Relaxed surfaces of ThRu3C (Pm-3m)

Miller indices refer to the conventional cell with roughly a = 4.2 Å. A slab's termination, or an adsorbate's site, needn't be the most stable one. Unless it was free, the lattice is the bulk crystal's, which may come from another functional.

A (111) slab (6 C, 18 Ru and 6 Th atoms), relaxed in RPBE:
30
Lattice="6.0046 0 0 0 10.4004 0 0 0 22.9742" pbc="T T F"
C 0 0.014 8.128
Th 0 3.535 8.934
Th 3.002 8.613 8.943
Ru 1.455 0.859 9.145
Ru 4.549 0.859 9.145
Ru 0 8.718 9.145
Ru 3.002 3.492 9.211
Ru 1.526 6.054 9.179
Ru 4.478 6.054 9.179
C 0 6.871 10.169
C 3.002 1.785 10.279
Th 0 0 11.487
Ru 3.002 0 11.487
Ru 1.503 2.612 11.495
Ru 4.502 2.612 11.495
Ru 0 5.2 11.487
Th 3.002 5.2 11.487
Ru 1.503 7.789 11.479
Ru 4.502 7.789 11.479
C 3.002 8.616 12.695
C 0 3.53 12.805
Ru 0 1.683 13.83
Ru 1.526 4.346 13.795
Ru 4.478 4.346 13.795
Ru 3.002 6.909 13.764
Ru 1.455 9.541 13.83
Ru 4.549 9.541 13.83
Th 3.002 1.787 14.031
Th 0 6.865 14.04
C 0 10.386 14.846

A (111) slab with N added as an adsorbate (6 C, 1 N, 18 Ru and 6 Th atoms), relaxed in RPBE with the first 19 atoms held:
31
Lattice="6.0046 0 0 0 10.4004 0 0 0 22.9742" pbc="T T F"
C 0 0.014 6.878
Th 0 3.535 7.684
Th 3.002 8.613 7.693
Ru 1.455 0.859 7.895
Ru 4.549 0.859 7.895
Ru 1.526 6.054 7.929
Ru 4.478 6.054 7.929
Ru 0 8.718 7.895
Ru 3.002 3.492 7.961
C 0 6.871 8.919
C 3.002 1.785 9.029
Th 0 0 10.237
Ru 3.002 0 10.237
Ru 1.503 2.612 10.245
Ru 4.502 2.612 10.245
Ru 0 5.2 10.237
Th 3.002 5.2 10.237
Ru 1.503 7.789 10.229
Ru 4.502 7.789 10.229
C 3.002 8.626 11.498
C 0.034 3.493 11.581
Ru 5.941 1.737 12.528
Ru 4.489 4.353 12.53
Ru 2.996 6.88 12.521
Ru 4.455 9.573 12.516
Ru 1.54 4.374 12.553
Ru 1.467 9.535 12.588
Th 6.002 6.901 12.785
Th 3.027 1.745 12.861
C 0.149 10.295 13.877
N 5.089 0.506 14.21
